Relaxed surfaces of Hf2Se3 (Cc)

Miller indices refer to the conventional cell with roughly a = 11.2 Å, b = 6.4 Å, c = 13.1 Å, beta = 106.5°. A slab's termination, or an adsorbate's site, needn't be the most stable one. Unless it was free, the lattice is the bulk crystal's, which may come from another functional.

A (001) slab (8 Hf and 12 Se atoms), relaxed in RPBE with the first 11 atoms held:
20
Lattice="6.508 0 0 -3.254 5.6447 0 0 0 26.0403" pbc="T T F"
Hf 0.546 5.632 6.802
Se 1.429 0.016 7.544
Se 4.973 2.04 7.55
Se 1.749 3.584 7.518
Hf 2.694 1.913 9.232
Hf -0.531 3.749 9.22
Hf 2.705 5.629 9.217
Se 3.793 0.002 10.853
Se 0.541 1.87 10.9
Se 3.797 3.769 10.896
Hf -0.551 3.74 12.64
Se 1.6 0.041 14.027
Se 4.846 1.811 14.025
Se 1.685 3.755 14.026
Hf 0.535 1.88 15.712
Hf 3.81 3.749 15.711
Hf 0.536 5.621 15.714
Se 2.711 1.869 17.287
Se -0.542 3.75 17.295
Se 2.713 5.631 17.286

A (001) slab (8 Hf and 12 Se atoms), relaxed in RPBE with the first 13 atoms held:
20
Lattice="6.508 0 0 -3.254 5.6447 0 0 0 26.0403" pbc="T T F"
Se 2.708 1.88 6.306
Se -0.539 3.758 6.29
Se 2.718 5.638 6.306
Hf 0.528 1.895 7.885
Hf 3.821 3.755 7.879
Hf 0.54 5.636 7.869
Se 1.602 0.058 9.56
Se 4.83 1.799 9.587
Se 1.701 3.773 9.56
Hf -0.551 3.74 10.9
Se 0.541 1.87 12.64
Se 3.797 3.769 12.644
Se 3.793 0.002 12.688
Hf 2.653 1.966 14.26
Hf -0.339 3.831 14.381
Hf 2.567 5.477 14.382
Se 4.959 1.985 15.936
Se -1.793 5.641 15.971
Se 1.79 3.484 16.164
Hf 0.577 5.56 16.769

A (001) slab with H added as an adsorbate (1 H, 8 Hf and 12 Se atoms), relaxed in RPBE with the first 13 atoms held:
21
Lattice="6.508 0 0 -3.254 5.6447 0 0 0 26.0403" pbc="T T F"
Se 2.708 1.88 6.306
Se -0.539 3.758 6.29
Se 2.718 5.638 6.306
Hf 0.528 1.895 7.885
Hf 3.821 3.755 7.879
Hf 0.54 5.636 7.869
Se 1.602 0.058 9.56
Se 4.83 1.799 9.587
Se 1.701 3.773 9.56
Hf -0.551 3.74 10.9
Se 0.541 1.87 12.64
Se 3.797 3.769 12.644
Se 3.793 0.002 12.688
Hf 2.645 2.006 14.276
Hf -0.427 3.778 14.342
Hf 2.641 5.538 14.334
Se 1.518 0.019 15.949
Se 4.921 1.963 15.944
Se 1.718 3.608 16.081
Hf 0.552 5.612 17.03
H 0.645 5.426 18.89

A (001) slab (8 Hf and 12 Se atoms), relaxed in r2SCAN with the first 10 atoms held:
20
Lattice="6.4505 0 0 -3.2252 5.5889 0 0 0 25.845" pbc="T T F"
Hf 2.69 1.839 6.784
Se 5.028 1.876 7.543
Se 1.532 3.867 7.542
Se -1.727 5.409 7.504
Hf 0.551 1.84 9.17
Hf 3.787 3.777 9.193
Hf 0.526 5.556 9.172
Se 5.917 0.008 10.826
Se 2.693 1.866 10.776
Se -0.539 3.702 10.83
Hf 0.541 5.578 12.452
Se 1.56 0.003 13.87
Se 4.854 1.908 13.871
Se 1.636 3.676 13.87
Hf 5.901 0 15.525
Hf 2.685 1.862 15.528
Hf -0.541 3.727 15.528
Se 0.532 1.862 17.078
Se 3.758 3.728 17.079
Se 0.532 5.588 17.072

A (001) slab (8 Hf and 12 Se atoms), relaxed in r2SCAN with the first 10 atoms held:
20
Lattice="6.4505 0 0 -3.2252 5.5889 0 0 0 25.845" pbc="T T F"
Se 0.529 1.852 6.303
Se 3.769 3.728 6.303
Se 0.532 5.585 6.298
Hf 2.683 1.87 7.839
Hf -0.526 3.73 7.856
Hf 2.661 5.579 7.856
Se 1.545 0.012 9.497
Se 4.855 1.92 9.507
Se 1.659 3.643 9.541
Hf 0.546 5.565 10.83
Se 2.639 1.937 12.408
Se 5.855 0.047 12.591
Se -0.557 3.793 12.591
Hf 3.615 0.239 14.194
Hf 0.594 1.875 14.173
Hf 3.716 3.687 14.169
Se 1.473 3.956 15.75
Se 5.043 1.934 15.837
Se -1.788 5.437 15.842
Hf 2.653 1.905 16.506

A (001) slab with H added as an adsorbate (1 H, 8 Hf and 12 Se atoms), relaxed in r2SCAN with the first 10 atoms held:
21
Lattice="6.4505 0 0 -3.2252 5.5889 0 0 0 25.845" pbc="T T F"
Se 0.529 1.852 6.303
Se 3.769 3.728 6.303
Se 0.532 5.585 6.298
Hf 2.683 1.87 7.839
Hf -0.526 3.73 7.856
Hf 2.661 5.579 7.856
Se 1.545 0.012 9.497
Se 4.855 1.92 9.507
Se 1.659 3.643 9.541
Hf 0.546 5.565 10.83
Se 5.882 0.038 12.538
Se 2.724 1.914 12.542
Se -0.489 3.705 12.538
Hf 3.867 3.911 14.116
Hf 3.624 0.048 14.205
Hf 0.655 1.747 14.182
Se 1.593 3.818 15.75
Se 4.96 1.907 15.751
Se -1.693 5.452 15.941
Hf 2.704 1.855 16.84
H 2.623 1.65 18.68

A (001) slab with Cl added as an adsorbate (1 Cl, 8 Hf and 12 Se atoms), relaxed in r2SCAN with the first 10 atoms held:
21
Lattice="6.4505 0 0 -3.2252 5.5889 0 0 0 25.845" pbc="T T F"
Se 0.529 1.852 6.303
Se 3.769 3.728 6.303
Se 0.532 5.585 6.298
Hf 2.683 1.87 7.839
Hf -0.526 3.73 7.856
Hf 2.661 5.579 7.856
Se 1.545 0.012 9.497
Se 4.855 1.92 9.507
Se 1.659 3.643 9.541
Hf 0.546 5.565 10.83
Se 5.882 0.035 12.536
Se -0.501 3.704 12.529
Se 2.719 1.909 12.551
Hf 3.862 3.906 14.121
Hf 3.632 0.031 14.203
Hf 0.638 1.759 14.183
Se 4.948 1.904 15.745
Se 1.593 3.814 15.754
Se -1.688 5.467 15.928
Hf 2.707 1.861 16.863
Cl 2.746 1.829 19.188

A (001) slab (8 Hf and 12 Se atoms), relaxed in r2SCAN with the first 10 atoms held:
20
Lattice="6.4505 0 0 -3.2252 5.5889 0 0 0 25.845" pbc="T T F"
Se 0.529 1.852 6.303
Se 3.769 3.728 6.303
Se 0.532 5.585 6.298
Hf 2.683 1.87 7.839
Hf -0.526 3.73 7.856
Hf 2.661 5.579 7.856
Se 1.545 0.012 9.497
Se 4.855 1.92 9.507
Se 1.659 3.643 9.541
Hf 0.546 5.565 10.83
Se 2.707 1.93 12.445
Se 5.847 0.035 12.591
Se -0.477 3.709 12.58
Hf 3.847 3.862 14.092
Hf 3.504 0.141 14.226
Hf 0.741 1.701 14.211
Se 1.548 3.852 15.732
Se 4.999 1.895 15.769
Se -1.781 5.335 16.025
Hf 2.656 1.804 16.582

A (001) slab with C added as an adsorbate (1 C, 8 Hf and 12 Se atoms), relaxed in RPBE with the first 11 atoms held:
21
Lattice="6.508 0 0 -3.254 5.6447 0 0 0 26.0403" pbc="T T F"
Hf 0.546 5.632 6.802
Se 1.429 0.016 7.544
Se 4.973 2.04 7.55
Se 1.749 3.584 7.518
Hf 2.694 1.913 9.232
Hf -0.531 3.749 9.22
Hf 2.705 5.629 9.217
Se 3.793 0.002 10.853
Se 0.541 1.87 10.9
Se 3.797 3.769 10.896
Hf -0.551 3.74 12.64
Se 1.707 0.081 14.097
Se 5.035 1.783 14.109
Se 1.586 3.837 14.137
Hf 3.79 3.646 15.657
Hf 3.676 0.139 16.041
Hf 0.788 1.867 16.008
C 2.898 2.137 16.678
Se -0.585 3.627 17.337
Se 2.694 5.517 17.283
Se 2.343 1.175 18.209

A (001) slab with C added as an adsorbate (1 C, 8 Hf and 12 Se atoms), relaxed in RPBE with the first 13 atoms held:
21
Lattice="6.508 0 0 -3.254 5.6447 0 0 0 26.0403" pbc="T T F"
Se 2.708 1.88 6.306
Se -0.539 3.758 6.29
Se 2.718 5.638 6.306
Hf 0.528 1.895 7.885
Hf 3.821 3.755 7.879
Hf 0.54 5.636 7.869
Se 1.602 0.058 9.56
Se 4.83 1.799 9.587
Se 1.701 3.773 9.56
Hf -0.551 3.74 10.9
Se 0.541 1.87 12.64
Se 3.797 3.769 12.644
Se 3.793 0.002 12.688
Hf 2.591 1.756 14.327
Hf -0.64 3.902 14.338
Hf 6.262 0.006 14.44
C 1.759 0.023 15.287
Se 4.878 1.88 15.98
Se 1.652 3.757 15.99
Hf -0.05 5.626 16.97
Se -1.338 5.494 18.957

A (001) slab (8 Hf and 12 Se atoms), relaxed in RPBE with the first 11 atoms held:
20
Lattice="6.508 0 0 -3.254 5.6447 0 0 0 26.0403" pbc="T T F"
Hf 0.546 5.632 6.802
Se 1.429 0.016 7.544
Se 4.973 2.04 7.55
Se 1.749 3.584 7.518
Hf 2.694 1.913 9.232
Hf -0.531 3.749 9.22
Hf 2.705 5.629 9.217
Se 3.793 0.002 10.853
Se 0.541 1.87 10.9
Se 3.797 3.769 10.896
Hf -0.551 3.74 12.64
Se 1.597 0.041 14.023
Se 4.846 1.812 14.023
Se 1.686 3.752 14.021
Hf 0.537 1.877 15.708
Hf 3.804 3.751 15.708
Hf 0.534 5.621 15.705
Se 2.712 1.868 17.284
Se -0.544 3.749 17.285
Se 2.71 5.632 17.283

A (31-1) slab (32 Hf and 48 Se atoms), relaxed in r2SCAN with the first 40 atoms held:
80
Lattice="11.1739 0 0 3.7271 12.5309 0 0 0 29.0094" pbc="T T F"
Hf 7.912 3.333 11.796
Se 4.193 7.908 11.83
Se 7.914 7.858 11.827
Se 11.631 7.912 11.8
Hf 4.194 12.518 11.796
Hf 11.617 12.52 11.8
Hf 4.238 0.01 11.855
Se 2.328 4.621 12.801
Se 9.698 10.887 12.848
Se 6.002 4.666 12.94
Se 9.822 4.655 12.937
Se 13.569 10.931 12.873
Se 6.069 10.92 12.954
Hf 11.636 6.256 13.939
Se 4.199 1.643 13.978
Se 7.923 1.594 13.972
Se 11.628 1.647 13.953
Hf 4.17 6.253 13.961
Hf 7.923 6.276 14.03
Hf 11.623 9.599 13.956
Hf 2.326 3.334 15.022
Se 6.046 7.913 15.027
Hf 6.031 12.521 15.026
Hf 9.783 12.519 15.022
Hf 9.826 0.011 15.081
Se 9.782 7.909 15.057
Se 13.502 7.859 15.053
Se 7.917 4.622 16.027
Se 4.112 10.888 16.074
Se 7.983 10.932 16.099
Se 4.237 4.656 16.163
Se 11.59 4.667 16.166
Se 11.657 10.922 16.181
Se 2.337 1.595 17.199
Se 6.043 1.649 17.179
Se 9.788 1.645 17.204
Hf 6.051 6.257 17.166
Hf 9.759 6.255 17.187
Hf 6.038 9.6 17.182
Hf 2.337 6.277 17.256
Se 7.887 1.144 7.184
Se 0.53 1.682 7.588
Se 4.076 1.651 7.571
Hf 6.03 0.254 8.718
Hf 9.758 0.258 8.72
Hf 2.32 3.206 8.804
Hf 2.295 0.169 8.953
Se 4.13 5.163 9.284
Se 11.698 5.19 9.339
Se 7.918 4.802 9.543
Se 4.058 10.913 9.458
Se 7.979 10.92 9.501
Se 11.621 11.063 9.595
Hf 5.985 9.739 10.74
Se 6.012 1.731 10.791
Se 9.808 1.706 10.81
Hf 6.076 6.167 10.845
Hf 9.738 6.147 10.908
Se 2.329 1.785 10.962
Hf 2.365 6.254 10.952
Se 11.621 8.059 18.095
Hf 4.147 12.414 18.086
Hf 7.969 12.44 18.111
Hf 11.638 12.506 18.143
Hf 7.915 3.381 18.189
Se 4.181 8.002 18.24
Se 7.931 7.961 18.214
Se 6.065 11.151 19.406
Se 6.02 4.651 19.465
Se 2.392 4.808 19.53
Se 9.759 4.642 19.556
Se 9.819 11.408 19.739
Se 13.465 11.394 19.725
Hf 11.587 6.477 20.156
Hf 11.64 9.493 20.233
Hf 4.249 6.541 20.305
Hf 7.898 6.472 20.262
Se 9.802 7.957 21.447
Se 13.423 7.919 21.476
Se 6.1 7.221 21.94

A (001) slab (16 Hf and 24 Se atoms), relaxed in r2SCAN with the first 14 atoms held:
40
Lattice="6.4528 0 0 -0.0045 11.1739 0 0 0 27.5309" pbc="T T F"
Se 3.494 2.322 12.026
Se 0.265 7.909 12.026
Se 0.274 0.459 12.076
Se 0.247 4.203 12.08
Se 3.498 6.045 12.076
Se 3.471 9.79 12.08
Hf 1.318 2.332 13.765
Hf 4.542 7.919 13.765
Se 2.46 0.422 15.088
Se 5.55 2.329 15.054
Se 2.462 4.243 15.098
Se 5.684 6.009 15.088
Se 2.321 7.916 15.054
Se 5.686 9.83 15.098
Hf 3.511 2.329 7.995
Se 2.323 0.282 8.734
Se 5.867 2.328 8.741
Se 2.324 4.377 8.732
Se 5.632 6.05 8.889
Se 2.376 7.914 8.91
Se 5.627 9.784 8.885
Hf 4.505 0.539 10.331
Hf 4.505 4.117 10.329
Hf 1.43 2.334 10.391
Hf 4.552 7.92 10.393
Hf 1.365 5.996 10.476
Hf 1.358 9.829 10.471
Hf 3.455 9.774 16.647
Hf 0.293 0.523 16.659
Hf 3.53 2.36 16.715
Hf 0.27 4.198 16.728
Hf 3.453 6.013 16.703
Hf 0.322 7.877 16.681
Se 1.362 2.336 18.265
Se 4.573 4.207 18.302
Se 1.355 6.051 18.325
Se 4.63 0.578 18.402
Se 4.635 7.78 18.363
Se 1.181 9.791 18.415
Hf 3.486 9.754 19.407

A (312) slab (40 Hf and 60 Se atoms), relaxed in r2SCAN with the first 43 atoms held:
100
Lattice="11.1739 0 0 -1.8638 15.8312 0 0 0 29.0106" pbc="T T F"
Hf 2.332 9.695 12.038
Hf 6.045 9.734 11.954
Hf 9.753 9.719 11.969
Se 2.326 7.165 12.608
Se 5.999 7.115 12.745
Se 9.82 7.109 12.736
Hf 2.323 4.788 13.578
Se 7.911 10.322 13.816
Se 0.455 10.381 13.828
Se 4.191 10.36 13.849
Se 4.107 14.066 13.921
Hf 6.032 12.369 14.011
Se 0.478 14.028 14.026
Se 7.978 14.086 13.968
Hf 0.467 0.169 14.087
Hf 4.238 0.151 14.147
Hf 7.89 0.168 14.091
Se 2.335 2.081 14.237
Se 6.04 2.136 14.255
Se 9.785 2.118 14.272
Hf 4.168 7.748 14.523
Hf 0.46 7.762 14.508
Hf 7.92 7.723 14.592
Se 7.914 5.193 15.161
Se 0.413 5.144 15.299
Se 4.234 5.137 15.29
Hf 7.912 2.816 16.132
Se 2.326 8.35 16.37
Se 6.043 8.409 16.382
Se 9.779 8.388 16.403
Se 2.392 12.114 16.522
Se 9.695 12.094 16.475
Hf 0.447 10.398 16.565
Se 6.066 12.056 16.58
Hf 0.44 14.028 16.645
Hf 4.192 14.029 16.64
Hf 7.962 14.011 16.701
Se 4.199 0.146 16.826
Se 7.923 0.11 16.791
Se 0.455 0.164 16.809
Hf 2.335 5.752 17.146
Hf 6.048 5.791 17.061
Hf 9.756 5.776 17.077
Se 2.439 10.923 7.611
Se 2.301 5.945 8.392
Se 5.779 2.273 8.661
Se 9.978 2.295 8.703
Se 2.294 2.406 8.848
Hf 2.338 8.633 8.849
Se 9.641 5.945 9.016
Se 6.131 5.96 9.035
Hf 7.881 0.979 9.162
Hf 7.864 3.932 9.329
Hf 0.41 4.232 9.276
Hf 4.21 4.221 9.267
Hf 0.867 11.215 9.701
Hf 4.121 11.218 9.716
Hf 7.429 11.478 9.822
Se 7.926 9.049 10
Se 4.368 8.685 10.244
Se 0.284 8.742 10.264
Se -1.345 12.385 10.644
Hf 7.902 6.717 11.001
Se 4.268 0.146 11.316
Se 0.324 0.169 11.313
Se 2.372 12.421 11.379
Se 5.796 12.485 11.383
Se 7.901 0.115 11.494
Hf 2.312 1.959 11.549
Hf 6.012 2.102 11.46
Hf 9.779 2.106 11.501
Hf 0.413 14.364 11.568
Se 0.439 4.045 11.799
Se 4.186 4.037 11.786
Se 7.89 4.057 11.873
Se 2.382 3.236 17.98
Se 6.097 3.224 18.009
Se 9.717 3.232 18.006
Hf 2.309 0.778 18.894
Se 0.461 6.263 18.906
Hf 5.954 8.433 18.909
Se 4.218 6.363 19.005
Se 7.926 6.57 18.954
Hf 2.319 12.04 19.034
Hf 9.711 12.011 18.997
Hf 6.02 12.174 19.053
Se 0.444 10.179 19.255
Se 0.42 13.872 19.408
Se 4.121 13.923 19.411
Se 7.922 13.911 19.44
Se 4.198 10.23 19.616
Se 7.791 10.209 19.603
Hf 7.894 4.163 19.845
Hf 0.474 3.749 20.027
Hf 4.196 3.665 20.089
Se 0.391 1.173 20.424
Se 4.238 1.139 20.468
Se 9.711 4.236 21.59
Se 6.118 4.265 21.626
Se 2.33 4.359 21.636
